Relaxed surfaces of ErBeCu4 (P-6m2)

Miller indices refer to the conventional cell with roughly a = 4.8 Å, c = 4.0 Å. A slab's termination, or an adsorbate's site, needn't be the most stable one. Unless it was free, the lattice is the bulk crystal's, which may come from another functional.

A (0001) slab (3 Be, 12 Cu and 3 Er atoms), relaxed in r2SCAN with the first 9 atoms held:
18
Lattice="4.987 0 0 -2.4935 4.3188 0 0 0 24.8667" pbc="T T F"
Cu 2.493 1.44 6.337
Be 0 2.879 6.55
Er 0 0 6.566
Cu -1.227 2.171 8.311
Cu 1.227 2.171 8.311
Cu 0 4.296 8.311
Er 0 0 10.225
Cu 2.493 1.44 10.225
Be 0 2.879 10.225
Cu -1.215 2.178 12.129
Cu 1.215 2.178 12.129
Cu 0 4.283 12.129
Cu 2.493 1.44 14.017
Be 0 2.879 14.013
Er 0 0 14.109
Cu -1.22 2.175 15.873
Cu 1.22 2.175 15.873
Cu 0 4.288 15.873

A (0001) slab with H2O added as an adsorbate (9 Be, 36 Cu, 9 Er, 2 H and 1 O atoms), relaxed in r2SCAN with the first 27 atoms held:
57
Lattice="0 8.6377 0 -7.4804 4.3188 0 0 0 24.8667" pbc="T T F"
Cu -3.767 2.175 6.479
Cu -1.22 2.175 6.479
Cu -4.987 4.288 6.479
Cu 0 4.288 6.479
Cu -6.26 6.494 6.479
Cu -3.714 6.494 6.479
Cu -1.273 6.494 6.479
Cu -2.493 8.607 6.479
Cu -6.207 10.812 6.479
Er 0 0 8.246
Er -2.493 4.319 8.246
Er -4.987 8.638 8.246
Cu -2.493 1.44 8.335
Be -4.987 2.879 8.342
Be 0 2.879 8.342
Cu -4.987 5.758 8.335
Cu 0 5.758 8.335
Be -2.493 7.198 8.342
Cu -3.77 2.177 10.225
Cu -1.217 2.177 10.225
Cu -4.987 4.284 10.225
Cu 0 4.284 10.225
Cu -6.264 6.496 10.225
Cu -3.71 6.496 10.225
Cu -1.277 6.496 10.225
Cu -2.493 8.603 10.225
Cu -6.204 10.814 10.225
Be -4.997 2.884 12.134
Cu -4.999 5.754 12.125
Be -7.476 7.193 12.133
Be -2.49 7.207 12.128
Cu -7.474 10.083 12.123
Cu -2.488 10.067 12.121
Er -0.002 0 12.206
Er -2.494 4.32 12.179
Er -4.987 8.638 12.171
Cu -0.002 4.295 14.045
Cu -3.716 6.494 14.031
Cu -1.265 6.492 14.048
Cu -3.764 10.81 14.031
Cu -1.229 2.168 14.053
Cu -4.987 4.301 14.068
Cu -6.252 6.488 14.068
Cu -2.488 8.621 14.071
Cu -6.221 10.81 14.071
Be -4.964 2.87 15.815
Be -0.015 2.888 15.82
Be -2.505 7.176 15.817
Er -4.99 8.642 15.845
Er -2.492 4.32 15.864
Cu -2.52 1.478 16.025
Er -7.472 4.322 16.011
Cu -0.024 5.743 16.029
Cu -4.952 5.78 16.023
O -0.453 8.543 18.303
H -0.867 7.67 18.41
H -1.177 9.184 18.408

A (0001) slab with H2O added as an adsorbate (9 Be, 36 Cu, 9 Er, 2 H and 1 O atoms), relaxed in r2SCAN with the first 27 atoms held:
57
Lattice="0 8.6377 0 -7.4804 4.3188 0 0 0 24.8667" pbc="T T F"
Cu -2.493 1.44 6.337
Cu -4.987 5.758 6.337
Cu 0 5.758 6.337
Be -4.987 2.879 6.55
Be 0 2.879 6.55
Be -2.493 7.198 6.55
Er 0 0 6.566
Er -2.493 4.319 6.566
Er -4.987 8.638 6.566
Cu -3.76 2.171 8.311
Cu -1.227 2.171 8.311
Cu -4.987 4.296 8.311
Cu 0 4.296 8.311
Cu -6.253 6.489 8.311
Cu -3.721 6.489 8.311
Cu -1.266 6.489 8.311
Cu -2.493 8.615 8.311
Cu -6.214 10.808 8.311
Er 0 0 10.225
Cu -2.493 1.44 10.225
Be -4.987 2.879 10.225
Be 0 2.879 10.225
Er -2.493 4.319 10.225
Cu -4.987 5.758 10.225
Cu 0 5.758 10.225
Be -2.493 7.198 10.225
Er -4.987 8.638 10.225
Cu -3.772 2.18 12.142
Cu -1.209 2.176 12.124
Cu -4.984 4.274 12.114
Cu -1.284 6.496 12.124
Cu -7.475 8.595 12.122
Cu -2.499 8.597 12.129
Cu -6.202 10.816 12.144
Cu -6.254 6.485 12.159
Cu -3.716 6.486 12.153
Cu -2.473 1.442 14.015
Be -0.021 2.89 14.018
Cu -0.028 5.748 14.011
Be -2.479 7.196 14.026
Er -0.001 0.002 14.11
Be -4.977 2.934 14.068
Er -2.499 4.318 14.125
Cu -4.975 5.67 14.057
Er -4.983 8.636 14.094
Cu -6.25 6.548 15.83
Cu -6.194 10.756 15.839
Cu -1.207 2.166 15.884
Cu -0.014 4.296 15.883
Cu -3.712 6.535 15.858
Cu -1.261 6.503 15.883
Cu -2.461 8.616 15.88
Cu -3.761 10.777 15.865
Cu -4.997 4.283 16.017
O -5.522 4.321 18.135
H -6.38 4.769 18.14
H -5.717 3.407 18.38

A (0001) slab with NH3 added as an adsorbate (9 Be, 36 Cu, 9 Er, 3 H and 1 N atoms), relaxed in r2SCAN with the first 27 atoms held:
58
Lattice="0 8.6377 0 -7.4804 4.3188 0 0 0 24.8667" pbc="T T F"
Cu -3.767 2.175 6.479
Cu -1.22 2.175 6.479
Cu -4.987 4.288 6.479
Cu 0 4.288 6.479
Cu -6.26 6.494 6.479
Cu -3.714 6.494 6.479
Cu -1.273 6.494 6.479
Cu -2.493 8.607 6.479
Cu -6.207 10.812 6.479
Er 0 0 8.246
Er -2.493 4.319 8.246
Er -4.987 8.638 8.246
Cu -2.493 1.44 8.335
Be -4.987 2.879 8.342
Be 0 2.879 8.342
Cu -4.987 5.758 8.335
Cu 0 5.758 8.335
Be -2.493 7.198 8.342
Cu -3.77 2.177 10.225
Cu -1.217 2.177 10.225
Cu -4.987 4.284 10.225
Cu 0 4.284 10.225
Cu -6.264 6.496 10.225
Cu -3.71 6.496 10.225
Cu -1.277 6.496 10.225
Cu -2.493 8.603 10.225
Cu -6.204 10.814 10.225
Cu -2.484 1.434 12.124
Be -4.995 2.884 12.133
Be 0 2.87 12.133
Cu -4.997 5.753 12.124
Cu 0 5.77 12.124
Be -2.486 7.203 12.133
Er 0 0 12.202
Er -2.493 4.319 12.169
Er -4.987 8.638 12.168
Cu -3.764 2.173 14.032
Cu 0 4.291 14.032
Cu -3.716 6.492 14.032
Cu -1.229 2.167 14.066
Cu -4.989 4.3 14.066
Cu -6.252 6.485 14.066
Cu -1.262 6.489 14.066
Cu -2.49 8.618 14.066
Cu -6.219 10.809 14.066
Be -4.967 2.868 15.823
Be 0 2.902 15.823
Er -2.493 4.319 15.84
Be -2.513 7.186 15.823
Er -4.987 8.638 15.836
Er 0 0 15.999
Cu -2.529 1.46 16.027
Cu 0 5.717 16.027
Cu -4.951 5.779 16.027
N 0 0 18.413
H -7.069 5.176 18.769
H -0.948 8.566 18.769
H -6.944 12.171 18.769

A (0001) slab with NH3 added as an adsorbate (9 Be, 36 Cu, 9 Er, 3 H and 1 N atoms), relaxed in r2SCAN with the first 27 atoms held:
58
Lattice="0 8.6377 0 -7.4804 4.3188 0 0 0 24.8667" pbc="T T F"
Cu -2.493 1.44 6.337
Cu -4.987 5.758 6.337
Cu 0 5.758 6.337
Be -4.987 2.879 6.55
Be 0 2.879 6.55
Be -2.493 7.198 6.55
Er 0 0 6.566
Er -2.493 4.319 6.566
Er -4.987 8.638 6.566
Cu -3.76 2.171 8.311
Cu -1.227 2.171 8.311
Cu -4.987 4.296 8.311
Cu 0 4.296 8.311
Cu -6.253 6.489 8.311
Cu -3.721 6.489 8.311
Cu -1.266 6.489 8.311
Cu -2.493 8.615 8.311
Cu -6.214 10.808 8.311
Er 0 0 10.225
Cu -2.493 1.44 10.225
Be -4.987 2.879 10.225
Be 0 2.879 10.225
Er -2.493 4.319 10.225
Cu -4.987 5.758 10.225
Cu 0 5.758 10.225
Be -2.493 7.198 10.225
Er -4.987 8.638 10.225
Cu -3.773 2.179 12.145
Cu -1.209 2.177 12.122
Cu -4.987 4.271 12.105
Cu -1.285 6.496 12.122
Cu -7.473 8.596 12.125
Cu -2.501 8.596 12.125
Cu -6.202 10.817 12.145
Cu -6.253 6.483 12.162
Cu -3.721 6.483 12.162
Cu -2.466 1.437 14.012
Be -0.019 2.884 14.017
Cu -0.027 5.755 14.012
Be -2.474 7.202 14.017
Er 0 0.001 14.117
Be -4.988 2.957 14.08
Er -2.492 4.32 14.115
Cu -4.988 5.637 14.063
Er -4.987 8.637 14.097
Cu -6.255 6.553 15.833
Cu -3.722 6.556 15.832
Cu -3.771 10.765 15.849
Cu -1.22 2.182 15.882
Cu -0.023 4.301 15.884
Cu -1.276 6.498 15.882
Cu -2.471 8.62 15.883
Cu -6.206 10.769 15.851
Cu -4.986 4.291 16.071
N -4.879 4.354 18.142
H -3.909 4.262 18.426
H -5.23 5.231 18.511
H -5.403 3.597 18.568
